Relaxed surfaces of ScInRu (P-62m)

Miller indices refer to the conventional cell with roughly a = 7.5 Å, c = 3.4 Å. A slab's termination, or an adsorbate's site, needn't be the most stable one. Unless it was free, the lattice is the bulk crystal's, which may come from another functional.

A (11-21) slab (15 In, 15 Ru and 15 Sc atoms), relaxed in r2SCAN with the first 16 atoms held:
45
Lattice="8.3079 0 0 -2.1249 8.0316 0 0 0 27.3171" pbc="T T F"
Sc 4.726 1.954 11.503
Sc 0.68 5.069 11.503
In 7.71 2.25 11.926
Sc 5.511 7.158 11.914
In 0.203 8.029 11.926
In 3.681 4.781 12.325
Ru 2.029 2.636 12.478
Ru 6.183 0.837 13.735
Ru -0.772 6.191 13.735
Sc 6.079 3.711 14.017
Sc 2.033 6.826 14.017
Sc 0.68 0.884 14.428
In 3.681 1.754 14.441
In 0.754 4.007 14.441
In 5.034 6.539 14.839
Ru 3.382 4.393 14.992
Sc 2.496 0.869 8.435
In 1.648 4.335 8.366
In 5.512 0.731 8.716
Sc 7.005 3.221 9.185
In -1.108 6.364 9.295
Ru 1.566 6.813 9.319
Sc 4.236 5.687 9.387
Ru 3.964 3.166 9.482
Ru 8.054 0.706 9.687
Ru 1.522 2.335 10.146
Ru 6.163 4.536 11.133
Ru 2.85 7.231 11.255
Ru 7.588 2.557 16.294
Ru 0.529 7.992 16.278
Sc 5.538 0.583 16.525
Sc -0.847 5.488 16.546
Sc 2.05 2.666 16.911
In 5.052 3.519 16.874
In 2.113 5.782 16.874
In 0.198 0.249 17.579
Ru 4.671 6.065 17.716
Ru 4.154 1.759 18.782
Ru 0.64 4.462 18.784
Sc 0.854 7.538 18.842
Sc 7.075 2.748 18.851
Sc 3.435 4.443 19.28
In 6.645 5.729 19.529
In 3.84 7.884 19.524
In 1.617 2.091 19.863

A (10-10) slab (6 In, 6 Ru and 6 Sc atoms), relaxed in r2SCAN with the first 6 atoms held:
18
Lattice="3.3523 0 0 0 7.6015 0 0 0 26.5889" pbc="T T F"
In 0 6.535 11.85
Ru 0 3.801 12.197
Sc 1.676 1.474 12.556
Sc 1.676 5.275 14.033
Ru 0 0 14.392
In 0 2.735 14.739
Sc 1.676 1.783 7.709
In 0 6.388 7.914
Ru 0 3.665 8.014
Ru 1.676 7.456 9.786
Sc 1.676 4.514 10.055
In 0 1.98 10.153
In 0 5.781 16.436
Sc 1.676 0.713 16.534
Ru 1.676 3.655 16.803
Ru 0 7.466 18.575
In 0 2.587 18.675
Sc 1.676 5.584 18.88

A (11-20) slab (9 In, 9 Ru and 9 Sc atoms), relaxed in r2SCAN with the first 12 atoms held:
27
Lattice="3.3523 0 0 0 13.1662 0 0 0 25.7001" pbc="T T F"
In 0 1.847 10.649
In 0 11.32 10.649
In 0 6.583 11.251
Sc 1.676 4.03 11.909
Sc 1.676 9.136 11.909
Sc 1.676 0 12.53
Ru 0 2.194 13.383
Ru 1.676 6.583 13.383
Ru 0 10.972 13.383
In 0 4.736 14.449
In 0 8.43 14.449
In 0 0 15.052
In 0 0 7.364
Sc 1.676 2.91 8.339
Sc 1.676 10.256 8.339
Sc 1.676 6.583 8.728
Ru 1.676 0 9.44
Ru 0 4.452 9.533
Ru 0 8.715 9.533
Sc 1.676 2.612 15.693
Sc 1.676 10.554 15.693
Sc 1.676 6.583 16.471
Ru 0 4.388 17.05
Ru 0 8.778 17.05
Ru 1.676 0 17.273
In 0 1.921 18.24
In 0 11.245 18.24

A (11-21) slab (15 In, 15 Ru and 15 Sc atoms), relaxed in r2SCAN with the first 13 atoms held:
45
Lattice="8.3079 0 0 -2.1249 8.0316 0 0 0 26.2135" pbc="T T F"
In 2.328 3.024 11.068
Ru 0.676 0.879 11.221
Ru 6.183 4.434 12.478
Ru 2.705 7.111 12.478
Sc 4.726 1.954 12.76
Sc 0.68 5.069 12.76
In 7.71 2.25 13.184
Sc 5.511 7.158 13.171
In 0.203 8.029 13.184
In 3.681 4.781 13.582
Ru 2.029 2.636 13.735
Ru 6.183 0.837 14.992
Ru -0.772 6.191 14.992
In 1.261 1.637 7.73
Sc 6.49 1.796 7.758
Sc 0.076 6.734 7.758
Sc 3.034 3.941 8.064
In 5.94 4.987 8.125
In 3.302 7.018 8.125
Ru 3.973 1.307 8.237
Ru 0.247 4.175 8.237
Ru 6.003 7.798 8.929
Ru 4.856 2.895 9.862
Ru 1.557 5.435 9.862
Sc 3.298 0.106 10.369
Sc -0.741 3.215 10.369
In 6.242 0.532 10.667
Sc 4.208 5.466 10.713
In -1.082 6.17 10.667
Sc 6.138 3.633 15.326
Sc 1.942 6.863 15.326
Sc 0.678 0.881 15.659
In 3.691 1.824 15.737
In 0.819 4.035 15.737
In 4.99 6.482 15.925
Ru 3.393 4.408 16.705
Ru 7.611 2.496 17.454
Ru 0.466 7.996 17.454
Sc 5.715 0.508 17.61
Sc -0.971 5.654 17.61
Sc 2.012 2.613 18.096
In 5.315 3.416 18.489
In 1.943 6.011 18.489
Ru 4.623 6.005 18.47
In 0.138 0.179 18.762

A (21-31) slab (18 In, 18 Ru and 18 Sc atoms), relaxed in r2SCAN with the first 23 atoms held:
54
Lattice="8.3079 0 0 -0.7722 10.1064 0 0 0 26.6834" pbc="T T F"
Ru 6.859 8.943 11.119
In 7.159 6.25 11.241
Sc 4.158 5.404 11.446
Ru 4.83 2.593 11.452
Sc 7.636 3.278 11.568
Sc 3.374 0.261 12.343
In 2.328 3.204 12.435
In 6.357 0.653 12.679
Ru 2.705 7.513 12.784
Ru 0.676 1.164 13.117
In 0.203 8.577 13.239
Sc 5.511 7.731 13.444
Ru 6.183 4.92 13.45
Sc 0.68 5.605 13.566
Sc 4.726 2.588 14.341
In 3.681 5.531 14.433
In 7.71 2.98 14.677
Ru 4.058 9.841 14.782
Ru 2.029 3.491 15.115
In 2.328 0.798 15.237
Ru 7.536 7.248 15.448
Sc 6.863 10.058 15.442
Sc 2.033 7.932 15.564
Sc 1.904 0.537 7.626
Ru 1.491 8.143 7.827
Sc 3.938 8.665 7.801
In 7.187 8.674 8.253
Sc 0.021 5.42 8.541
In 3.048 5.97 8.572
Ru -0.035 2.877 9.036
In 5.751 4.032 9.131
Ru 5.587 6.755 9.089
Ru 3.511 0.267 9.519
Sc 2.769 3.019 9.552
Sc 6.132 1.03 9.679
In 0.943 0.815 10.44
Sc 1.279 7.966 10.362
Ru 1.391 5.152 10.726
In 4.261 8.392 10.743
Sc 6.09 5.069 16.144
In 4.974 7.83 16.373
Ru 6.201 2.041 16.72
In 0.703 5.274 16.886
Ru 3.305 5.833 17.176
In 3.834 3.221 17.349
Sc 4.408 0.174 17.409
Sc 0.877 2.248 17.435
Ru 0.573 9.665 17.425
Ru 7.051 3.773 18.109
Sc 7.367 7.61 18.105
In 7.181 0.282 18.629
In 2.192 7.841 18.697
Ru 4.873 8.175 18.965
In 5.22 5.522 19.128

A (21-30) slab (15 In, 15 Ru and 15 Sc atoms), relaxed in r2SCAN with the first 16 atoms held:
45
Lattice="3.3523 0 0 0 20.1117 0 0 0 27.4764" pbc="T T F"
Sc 1.676 3.665 11.461
In 0 16.38 11.601
Ru 0 10.056 11.732
In 0 12.754 12.299
Sc 1.676 18.763 12.426
Ru 0 5.746 12.562
Ru 1.676 1.437 13.391
In 0 8.216 13.785
Sc 1.676 14.923 13.798
Sc 1.676 10.848 13.95
In 0 3.451 14.089
Ru 0 17.239 14.221
In 0 19.936 14.787
Sc 1.676 5.834 14.915
Ru 0 12.929 15.05
Ru 1.676 8.619 15.879
Sc 1.676 4.184 7.832
Ru 1.676 7.11 8.502
In 0 14.475 8.716
Sc 1.676 0.617 8.82
In 0 9.168 8.939
Sc 1.676 17.156 9.027
Ru 0 2.797 9.217
In 0 5.556 9.841
Ru 0 18.787 10.037
Sc 1.676 11.475 10.233
Ru 1.676 14.284 10.797
Sc 1.676 7.69 11.151
In 0 1.058 11.33
Sc 1.676 1.992 16.301
In 0 15.422 16.402
Sc 1.676 18.034 16.422
In 0 10.593 16.556
Ru 0 4.249 16.844
In 0 7.017 17.209
Ru 0 0.28 17.444
Sc 1.676 12.914 17.385
Ru 1.676 16.188 18.485
Sc 1.676 9.112 18.839
Sc 1.676 5.315 18.923
In 0 2.467 18.979
Ru 0 11.62 18.976
In 0 18.25 19.082
In 0 14.313 19.608
Ru 0 7.26 19.837

A (31-40) slab (18 In, 18 Ru and 18 Sc atoms), relaxed in r2SCAN with the first 21 atoms held:
54
Lattice="3.3523 0 0 0 27.4077 0 0 0 25.864" pbc="T T F"
Sc 1.676 16.802 11.102
In 0 25.929 11.111
In 0 14.167 11.177
Ru 1.676 7.379 11.4
In 0 9.449 11.912
Ru 0 18.975 12.009
Sc 1.676 0.818 12.406
Sc 1.676 11.896 12.518
Ru 0 3.162 12.617
In 0 5.9 12.937
Sc 1.676 24.181 12.927
In 0 21.546 13.003
Ru 1.676 14.758 13.226
In 0 16.828 13.738
Ru 0 26.354 13.834
Sc 1.676 8.197 14.232
Sc 1.676 19.275 14.344
Ru 0 10.541 14.443
In 0 1.517 14.829
Sc 1.676 4.152 14.753
In 0 13.279 14.762
In 0 27.274 7.258
Sc 1.676 2.624 7.66
Ru 1.676 20.117 7.939
In 0 22.132 8.173
Ru 0 4.203 8.636
Sc 1.676 13.573 8.801
Ru 0 15.682 9.077
In 0 18.406 9.087
Sc 1.676 24.506 9.155
In 0 6.873 9.27
Sc 1.676 9.838 9.399
Ru 1.676 27.227 9.352
In 0 1.887 10.121
Ru 0 11.65 10.125
Sc 1.676 20.714 10.423
Sc 1.676 4.38 10.807
Ru 0 23.186 10.801
Ru 1.676 21.93 15.275
In 0 24.094 15.384
Ru 0 6.412 15.686
Sc 1.676 26.563 16.026
Ru 0 17.863 16.133
Sc 1.676 15.585 16.155
Sc 1.676 11.806 16.669
In 0 9.129 16.786
Ru 1.676 2.112 16.894
In 0 20.458 16.865
Ru 0 13.765 17.344
In 0 4.12 17.541
Sc 1.676 6.66 17.544
Sc 1.676 23.388 17.729
Ru 0 25.314 17.817
In 0 0.602 18.421

A (31-40) slab (18 In, 18 Ru and 18 Sc atoms), relaxed in r2SCAN with the first 21 atoms held:
54
Lattice="3.3523 0 0 0 27.4077 0 0 0 26.4636" pbc="T T F"
Ru 1.676 14.758 11.102
In 0 16.828 11.614
Ru 0 26.354 11.71
Sc 1.676 8.197 12.108
Sc 1.676 19.275 12.219
Ru 0 10.541 12.319
Sc 1.676 4.152 12.629
In 0 13.279 12.638
In 0 1.517 12.705
Ru 1.676 22.137 12.927
In 0 24.207 13.44
Ru 0 6.325 13.536
Sc 1.676 15.576 13.934
Sc 1.676 26.654 14.045
Ru 0 17.92 14.145
In 0 8.896 14.53
Sc 1.676 11.531 14.455
In 0 20.658 14.464
Ru 1.676 2.108 14.753
In 0 4.178 15.265
Ru 0 13.704 15.362
Ru 1.676 0.219 7.663
In 0 2.248 7.922
Sc 1.676 21.05 8.548
In 0 25.862 8.742
Ru 0 23.132 8.829
Sc 1.676 4.647 8.973
In 0 14.75 8.98
Sc 1.676 17.426 8.981
Ru 1.676 7.344 9.313
In 0 9.407 9.673
Ru 0 19.132 9.856
Sc 1.676 0.73 10.126
Ru 0 3.265 10.533
Sc 1.676 11.854 10.691
Sc 1.676 24.231 10.776
In 0 6.028 10.904
In 0 21.612 10.953
Sc 1.676 22.873 15.753
Sc 1.676 6.591 15.912
Ru 0 25.283 16.078
In 0 0.656 16.228
Sc 1.676 19.048 16.254
In 0 16.414 16.484
Ru 1.676 9.365 16.67
Ru 0 21.236 17.047
In 0 11.399 17.224
Sc 1.676 13.949 17.223
Ru 0 5.25 17.645
Sc 1.676 2.889 17.694
Sc 1.676 26.494 18.064
In 0 7.893 18.253
In 0 23.646 18.296
Ru 0 1.078 18.824

A (30-31) slab (18 In, 18 Ru and 18 Sc atoms), relaxed in r2SCAN with the first 21 atoms held:
54
Lattice="7.6015 0 0 3.8008 12.02 0 0 0 25.916" pbc="T T F"
In 5.469 2.805 11.122
Ru 3.801 6.812 11.122
Ru 7.602 10.818 11.122
In 8.668 6.621 11.413
Sc 6.128 8.41 11.74
Sc 2.948 4.207 12.04
Ru 7.602 4.207 12.04
Sc 6.128 0.004 12.34
In 1.066 1.793 12.667
Ru 3.801 1.603 12.958
In 5.469 5.61 12.958
Ru 3.801 9.616 12.958
In 8.668 9.426 13.249
Sc 6.128 11.215 13.576
Sc 2.948 7.012 13.876
Ru 7.602 7.012 13.876
Sc 6.128 2.809 14.176
In 8.668 4.598 14.503
Ru 7.602 0.401 14.794
Ru 3.801 4.408 14.794
In 5.469 8.415 14.794
In 1.476 1.162 7.348
Ru 3.829 2.112 8.111
Sc 6.194 2.688 8.117
Ru 4.008 11.202 8.525
Sc 6.685 10.481 8.632
Sc 2.582 6.322 8.874
In 4.686 8.457 8.889
In 5.317 0.064 9.134
In 8.653 3.847 9.4
Ru 3.799 4.132 9.456
Ru 7.375 8.102 9.527
Ru 7.649 1.355 9.916
Sc 5.92 5.689 9.913
Sc 2.887 1.348 10.337
Sc 9.768 9.308 10.381
In 4.841 11 10.954
In 4.826 0.184 15.047
Sc 2.372 1.952 15.414
Sc 10.55 9.921 15.533
Ru 7.588 9.77 15.888
Sc 5.998 5.623 15.97
Ru 3.822 7.141 16.497
In 8.682 7.415 16.53
Ru 7.661 3.149 16.602
In 5.408 11.229 16.788
Sc 2.592 4.932 17.049
In 4.906 3.001 17.053
Sc 6.751 0.824 17.285
Ru 3.887 0.521 17.494
Sc 6.114 8.577 17.799
Ru 3.762 9.221 17.796
In 8.93 10.312 18.299
In 1.864 2.06 18.373

A (21-31) slab (36 In, 36 Ru and 36 Sc atoms), relaxed in r2SCAN with the first 40 atoms held:
108
Lattice="10.1358 0 0 1.2659 16.5675 0 0 0 26.8879" pbc="T T F"
Ru 1.742 7.521 11.324
Ru 2.375 15.804 11.324
In 9.17 7.428 11.446
In 9.803 15.711 11.446
Ru 5.068 1.744 11.657
Sc 7.922 2.2 11.65
Ru 5.701 10.028 11.657
Sc 8.555 10.484 11.65
Sc 6.17 7.178 11.772
Sc 6.803 15.462 11.772
Sc 2.854 3.374 12.547
Sc 3.487 11.658 12.547
In 5.868 4.192 12.64
In 6.5 12.476 12.64
In 3.017 0.37 12.883
In 3.65 8.653 12.883
Ru 10.136 3.488 12.989
Ru 10.769 11.771 12.989
Ru 3.959 5.995 13.322
Ru 4.592 14.278 13.322
In 1.251 5.901 13.444
In 1.884 14.185 13.444
Sc 10.139 0.674 13.648
Sc 10.772 8.958 13.648
Ru 7.285 0.218 13.655
Ru 7.918 8.502 13.655
Sc 8.387 5.652 13.77
Sc 9.02 13.936 13.77
Sc 5.071 1.848 14.545
Sc 5.704 10.132 14.545
In 8.085 2.666 14.638
In 8.718 10.95 14.638
In 5.868 7.127 14.881
In 6.5 15.411 14.881
Ru 2.217 1.962 14.987
Ru 2.85 10.245 14.987
Ru 6.177 4.469 15.32
Ru 6.81 12.752 15.32
In 3.469 4.375 15.442
In 4.102 12.659 15.442
In 4.312 2.007 7.561
Sc 3.278 4.915 7.797
Sc 3.891 13.112 7.837
Sc 1.104 2.171 7.958
Sc 1.684 10.462 8.005
Ru 1.365 12.944 8.024
Ru 0.744 4.641 8.089
In 2.106 15.502 8.438
In 1.398 7.228 8.466
Sc 8.252 6.3 8.739
In 8.573 3.22 8.753
In 9.213 11.585 8.786
Sc 8.913 14.671 8.755
In 6.442 0.793 9.212
Ru 6.366 14.887 9.221
Ru 9.183 0.629 9.314
Ru 5.7 6.603 9.251
In 7.054 9.002 9.318
Ru 9.77 8.99 9.301
Ru 2.885 3.209 9.663
Sc 5.663 3.817 9.742
Ru 3.485 11.513 9.717
Sc 6.282 12.053 9.752
Sc 3.366 0.453 9.949
Sc 4.034 8.836 9.884
Sc 0.547 4.891 10.6
In 3.577 5.74 10.647
Sc 1.213 13.169 10.556
In 4.238 14.018 10.651
In 0.762 1.886 10.932
Ru 7.893 4.966 10.911
In 1.393 10.159 10.949
Ru 8.499 13.285 10.919
Ru 10.146 6.931 15.637
Sc 2.888 7.391 15.611
Ru 10.809 15.227 15.642
Sc 3.505 15.73 15.719
Sc 0.425 4.187 15.808
Sc 1.045 12.401 15.802
Sc 7.446 0.243 16.332
Sc 8.092 8.594 16.391
In 0.852 9.4 16.477
In 0.12 1.223 16.555
Ru 4.432 0.421 16.948
Ru 4.997 8.745 16.934
In 7.994 5.648 17.07
In 8.715 13.817 17.13
Ru 8.401 3.009 17.386
In 5.749 2.724 17.518
Ru 9.224 11.109 17.49
Sc 2.654 2.331 17.607
Ru 2.197 5.51 17.602
Sc 3.299 10.761 17.632
In 6.518 10.922 17.609
Ru 2.97 13.778 17.633
Sc 5.007 5.852 17.651
Sc 5.682 13.971 17.664
Sc 10.34 7.09 18.271
Ru 6.656 7.681 18.284
Sc 11.159 15.452 18.297
Ru 7.369 15.958 18.294
In 2.966 7.993 18.703
In 0.338 3.978 18.919
In 3.888 16.151 18.89
Ru 0.758 9.801 19.003
In 1.057 12.424 19.018
Ru 0.502 1.279 19.155
In 7.945 1.127 19.317

A (10-11) slab (24 In, 24 Ru and 24 Sc atoms), relaxed in r2SCAN:
72
Lattice="7.6015 0 0 0 14.775 0 0 0 26.8492" pbc="T T F"
In 4.015 0.105 7.81
Sc 7.013 6.56 7.799
In 5.171 9.069 7.987
In 1.057 1.257 8.075
Sc 1.929 4.52 8.496
Sc 6.066 12.057 8.451
In 1.97 7.576 8.603
Ru 0.069 9.66 8.845
Ru 3.313 2.499 8.9
Ru 6.382 14.468 8.949
Sc 2.652 10.553 9.126
Sc 6.064 2.792 9.344
In 1.156 13.182 9.515
In 4.735 5.707 9.663
Ru 3.897 12.89 9.777
Ru 7.471 5.308 9.862
Ru 3.952 8.254 10.321
Sc 6.81 7.975 10.529
Ru 0.062 0.829 10.616
Sc 3.153 0.562 10.656
Ru 0.174 10.92 10.86
In 1.27 3.148 11.039
In 5.041 10.643 10.966
Ru 4.045 3.512 11.055
Sc 6.26 13.323 11.49
Sc 2.303 5.943 11.573
In 1.805 8.958 11.82
Sc 2.462 12.047 12.113
In 5.614 1.533 12.194
Sc 6.333 4.474 12.277
In 4.945 7.106 12.672
Ru 0.132 7.002 12.87
In 1.178 14.726 12.906
Ru 3.916 14.317 13.013
Ru 4.05 9.53 13.291
Sc 6.82 9.593 13.358
Sc 3.019 2.358 13.492
Ru 0.249 2.422 13.558
Ru 0.115 12.409 13.836
In 4.979 12 13.943
Ru 3.933 4.949 13.979
In 1.144 4.846 14.177
Sc 2.532 7.477 14.572
In 1.813 10.419 14.655
Sc 6.263 14.679 14.736
In 5.606 2.993 15.029
Sc 6.104 6.008 15.276
Sc 2.46 13.403 15.36
Ru 0.244 8.439 15.794
In 5.071 8.803 15.81
In 1.24 1.308 15.883
Ru 3.974 1.031 15.99
Ru 3.863 11.122 16.233
Sc 6.954 11.389 16.194
Sc 3.009 3.977 16.32
Ru 0.151 3.698 16.529
Ru 3.67 6.643 16.987
Ru 0.096 13.836 17.072
In 0.934 6.244 17.186
In 4.957 13.544 17.334
Sc 2.263 9.159 17.505
Sc 6.453 1.399 17.723
Ru 7.114 9.453 17.949
Ru 2.581 12.258 17.9
Ru 3.87 2.291 18.004
In 5.771 4.375 18.247
Sc 5.73 7.431 18.353
Sc 2.265 14.67 18.398
In 4.858 10.694 18.774
In 1.371 2.882 18.863
In 0.214 11.846 19.039
Sc 3.212 5.391 19.05

A (30-31) slab (36 In, 36 Ru and 36 Sc atoms), relaxed in r2SCAN with the first 40 atoms held:
108
Lattice="7.6015 0 0 0 24.04 0 0 0 25.916" pbc="T T F"
Ru 0 4.207 11.122
Sc 2.948 4.207 11.122
Ru 3.801 16.227 11.122
Sc 6.749 16.227 11.122
Sc 6.128 0.004 11.422
Sc 2.327 12.024 11.422
In 1.066 1.793 11.749
In 4.867 13.813 11.749
Ru 3.801 1.603 12.04
In 5.469 5.61 12.04
Ru 3.801 9.616 12.04
Ru 0 13.623 12.04
In 1.668 17.63 12.04
Ru 0 21.636 12.04
In 1.066 9.426 12.331
In 4.867 21.446 12.331
Sc 6.128 11.215 12.658
Sc 2.327 23.235 12.658
Ru 0 7.012 12.958
Sc 2.948 7.012 12.958
Ru 3.801 19.032 12.958
Sc 6.749 19.032 12.958
Sc 6.128 2.809 13.258
Sc 2.327 14.829 13.258
In 1.066 4.598 13.585
In 4.867 16.618 13.585
Ru 0 0.401 13.876
Ru 3.801 4.408 13.876
In 5.469 8.415 13.876
Ru 3.801 12.421 13.876
Ru 0 16.428 13.876
In 1.668 20.435 13.876
In 4.867 0.211 14.167
In 1.066 12.231 14.167
Sc 2.327 2 14.494
Sc 6.128 14.02 14.494
Ru 0 9.817 14.794
Sc 2.948 9.817 14.794
Ru 3.801 21.837 14.794
Sc 6.749 21.837 14.794
Ru 0.407 23.244 7.599
Sc 3.032 22.425 7.739
In 0.958 20.472 7.913
Sc 2.746 6.207 7.989
In 5.036 8.279 8.002
Sc 6.291 18.343 7.978
In 5.55 0.128 8.223
In 1.788 11.935 8.394
In 1.055 3.708 8.539
Ru 3.769 4.107 8.624
In 4.799 15.709 8.557
Ru 3.652 20.076 8.629
Ru 7.426 16.268 8.666
Ru 7.481 8.782 8.938
Sc 2.108 17.709 9
Ru 0.215 1.255 9.138
Sc 5.9 5.513 9.065
Ru 3.828 13.364 9.353
Sc 2.902 1.288 9.468
Sc 6.715 13.268 9.527
Sc 6.092 21.308 9.503
In 4.926 10.913 9.622
Sc 2.543 9.076 9.742
In 1.105 22.943 10.042
In 5.589 2.689 10.1
In 1.682 14.821 10.086
Ru 0.042 18.931 10.113
Ru 3.928 22.89 10.133
Ru 0.063 10.84 10.167
Ru 3.764 6.754 10.259
In 0.94 6.646 10.358
In 4.891 18.638 10.529
Sc 2.385 20.402 10.848
Sc 6.011 8.363 10.921
Sc 2.21 17.681 14.995
Sc 6.185 5.642 15.068
In 1.09 7.406 15.387
In 4.74 19.398 15.558
Ru 3.863 15.204 15.749
Ru 7.565 19.29 15.657
Ru 0.127 3.154 15.783
Ru 3.843 7.114 15.803
In 5.483 11.223 15.83
In 1.788 23.356 15.816
In 4.906 3.101 15.874
Sc 6.343 16.968 16.174
In 1.125 15.131 16.294
Sc 6.703 0.716 16.448
Sc 2.291 4.736 16.413
Sc 2.914 12.776 16.389
Ru 0.027 12.68 16.563
Ru 4.016 0.75 16.778
Sc 5.909 8.335 16.916
Sc 2.099 20.531 16.851
Ru 3.68 17.262 16.978
Ru 7.452 5.968 17.287
Ru 3.625 9.776 17.25
Ru 7.57 21.937 17.292
In 0.998 10.336 17.359
In 4.856 22.337 17.377
In 5.589 14.109 17.522
In 1.749 1.877 17.693
Sc 2.49 7.701 17.938
In 1.235 17.766 17.914
Sc 6.547 19.837 17.927
In 4.758 5.572 18.003
Sc 6.833 3.619 18.177
Ru 4.207 2.8 18.317

A (30-31) slab (18 In, 18 Ru and 18 Sc atoms), relaxed in r2SCAN with the first 21 atoms held:
54
Lattice="7.6015 0 0 3.8008 12.02 0 0 0 25.616" pbc="T T F"
Sc 6.128 8.41 10.822
Sc 2.948 4.207 11.122
Ru 7.602 4.207 11.122
Sc 6.128 0.004 11.422
In 1.066 1.793 11.749
Ru 3.801 1.603 12.04
In 5.469 5.61 12.04
Ru 3.801 9.616 12.04
In 8.668 9.426 12.331
Sc 6.128 11.215 12.658
Sc 2.948 7.012 12.958
Ru 7.602 7.012 12.958
Sc 6.128 2.809 13.258
In 8.668 4.598 13.585
Ru 7.602 0.401 13.876
Ru 3.801 4.408 13.876
In 5.469 8.415 13.876
In 4.867 0.211 14.167
Sc 2.327 2 14.494
Ru 7.602 9.817 14.794
Sc 10.549 9.817 14.794
Ru 4.052 11.101 7.651
Sc 6.805 10.365 7.769
In 4.754 8.38 7.878
Sc 2.485 6.291 7.997
In 5.466 0.157 8.212
In 8.606 3.663 8.548
Ru 7.439 8.076 8.626
Ru 3.656 4.201 8.675
Sc 5.89 5.658 9.014
Ru 7.75 1.221 9.147
Sc 9.953 9.351 9.438
Sc 2.895 1.316 9.488
In 5.567 2.746 10.036
Ru 3.826 6.888 10.125
In 4.912 10.952 10.054
Ru 7.707 10.869 10.154
In 8.678 6.651 10.531
Sc 6.013 5.654 14.994
In 8.542 7.373 15.553
Ru 3.768 7.265 15.657
Ru 7.678 3.171 15.759
In 5.507 11.284 15.758
Sc 2.549 4.945 16.17
In 4.922 3.095 16.282
Sc 6.713 0.757 16.407
Ru 3.877 0.621 16.596
Sc 5.9 8.498 16.855
Ru 7.491 5.236 16.973
Ru 3.736 9.892 17.297
In 8.65 10.281 17.356
In 1.817 2.069 17.525
In 5.044 5.726 17.909
Sc 2.75 7.786 17.932

A (10-11) slab (12 In, 12 Ru and 12 Sc atoms), relaxed in r2SCAN with the first 14 atoms held:
36
Lattice="7.6015 0 0 3.8008 7.3875 0 0 0 26.514" pbc="T T F"
In 4.867 7.263 11.275
Ru 7.602 6.953 11.433
Sc 2.948 2.282 11.931
Ru 7.602 2.282 11.931
Ru 3.801 4.998 12.429
In 8.668 4.688 12.587
Sc 6.128 0.007 13.089
In 5.469 3.042 13.425
Sc 6.128 6.078 13.76
In 1.066 1.397 14.263
Ru 3.801 1.087 14.42
Sc 2.948 3.803 14.918
Ru 7.602 3.803 14.918
Ru 3.801 6.519 15.416
In 9.367 7.027 7.452
Sc 6.102 2.946 8.013
In 4.821 5.763 8.118
Ru 7.52 5.422 8.631
Ru 7.542 0.751 8.9
Sc 2.968 0.541 9.031
In 8.816 3.118 9.384
Ru 3.969 3.495 9.443
Sc 9.953 5.838 10.148
In 5.467 1.476 10.483
Sc 6.134 4.538 10.799
In 8.722 6.245 15.557
Sc 6.106 1.655 15.96
In 5.339 4.603 16.489
Sc 2.415 0.172 16.619
Ru 3.89 2.404 17.439
Ru 7.836 4.49 17.378
Ru 7.253 0.116 17.604
Sc 2.742 4.886 18.051
In 1.286 2.225 18.4
In 8.474 7.227 18.545
Sc 5.925 2.751 18.778
